Relaxed surfaces of YAu3 (Pmmn)

Miller indices refer to the conventional cell with roughly a = 5.0 Å, b = 6.1 Å, c = 5.1 Å. A slab's termination, or an adsorbate's site, needn't be the most stable one. Unless it was free, the lattice is the bulk crystal's, which may come from another functional.

A (001) slab (18 Au and 6 Y atoms), relaxed in r2SCAN:
24
Lattice="5.0268 0 0 0 6.1687 0 0 0 28.9989" pbc="T T F"
Au 1.257 3.139 7.732
Au 1.257 6.115 7.732
Au 3.77 4.627 8.379
Y 3.77 1.542 8.52
Y 1.257 4.627 10.206
Au 1.257 1.542 10.297
Au 3.77 3.098 11.065
Au 3.77 6.155 11.065
Au 1.257 0.046 12.8
Au 1.257 3.039 12.8
Au 3.77 4.627 13.569
Y 3.77 1.542 13.711
Y 1.257 4.627 15.288
Au 1.257 1.542 15.43
Au 3.77 3.13 16.199
Au 3.77 6.123 16.199
Au 1.257 0.014 17.934
Au 1.257 3.071 17.934
Au 3.77 4.627 18.702
Y 3.77 1.542 18.793
Y 1.257 4.627 20.478
Au 1.257 1.542 20.62
Au 3.77 0.054 21.267
Au 3.77 3.03 21.267

A (021) slab (24 Au and 8 Y atoms), relaxed in r2SCAN:
32
Lattice="5.0268 0 0 0 11.9441 0 0 0 24.1546" pbc="T T F"
Au 3.77 0.936 7.7
Au 3.77 3.85 7.755
Au 3.77 6.786 7.845
Y 3.77 9.837 7.853
Au 1.257 8.3 8.226
Au 1.257 2.298 8.334
Au 1.257 11.336 8.408
Y 1.257 5.271 8.595
Y 3.77 2.297 10.264
Au 3.77 8.175 10.371
Au 3.77 11.202 10.398
Au 3.77 5.292 10.49
Y 1.257 9.634 10.969
Au 1.257 0.748 11.146
Au 1.257 3.681 11.186
Au 1.257 6.631 11.246
Au 3.77 9.692 12.909
Au 3.77 0.698 12.968
Au 3.77 3.631 13.009
Y 3.77 6.689 13.185
Au 1.257 11.031 13.665
Au 1.257 5.121 13.757
Au 1.257 8.148 13.783
Y 1.257 2.082 13.891
Y 3.77 11.052 15.56
Au 3.77 4.987 15.747
Au 3.77 2.081 15.821
Au 3.77 8.023 15.928
Y 1.257 6.486 16.301
Au 1.257 9.537 16.309
Au 1.257 0.529 16.399
Au 1.257 3.443 16.454

A (011) slab (18 Au and 6 Y atoms), relaxed in r2SCAN:
24
Lattice="5.0268 0 0 0 8.0128 0 0 0 26.4638" pbc="T T F"
Au 3.77 1.64 7.805
Au 1.257 0.137 7.862
Au 3.77 4.361 8.674
Y 1.257 2.709 9.17
Au 1.257 5.648 9.455
Y 3.77 7.234 9.468
Au 3.77 1.881 10.828
Au 1.257 0.136 10.982
Au 3.77 4.616 11.514
Au 1.257 2.761 12.112
Au 3.77 7.48 12.479
Y 1.257 5.671 12.654
Y 3.77 2.342 13.81
Au 1.257 0.533 13.984
Au 3.77 5.251 14.352
Au 1.257 3.397 14.949
Au 3.77 7.877 15.482
Au 1.257 6.132 15.636
Y 1.257 0.779 16.996
Au 3.77 2.365 17.009
Y 3.77 5.303 17.294
Au 1.257 3.652 17.789
Au 3.77 7.876 18.602
Au 1.257 6.373 18.659

A (100) slab (18 Au and 6 Y atoms), relaxed in r2SCAN:
24
Lattice="5.1139 0 0 0 6.1687 0 0 0 27.8671" pbc="T T F"
Au 3.325 0.112 7.37
Au 3.325 2.972 7.37
Y 0.785 4.627 7.815
Au 0.755 1.542 7.861
Au 3.154 4.627 9.859
Y 3.176 1.542 10.014
Au 0.63 3.122 10.311
Au 0.63 6.131 10.311
Au 4.211 0.071 12.684
Au 1.664 1.542 12.707
Au 4.211 3.013 12.684
Y 1.725 4.627 12.666
Y 3.388 1.542 15.201
Au 0.903 3.156 15.183
Au 3.45 4.627 15.16
Au 0.903 6.098 15.183
Au 4.484 0.037 17.556
Au 4.484 3.047 17.556
Y 1.938 4.627 17.853
Au 1.96 1.542 18.008
Au 4.359 4.627 20.006
Y 4.329 1.542 20.052
Au 1.789 3.196 20.497
Au 1.789 6.057 20.497
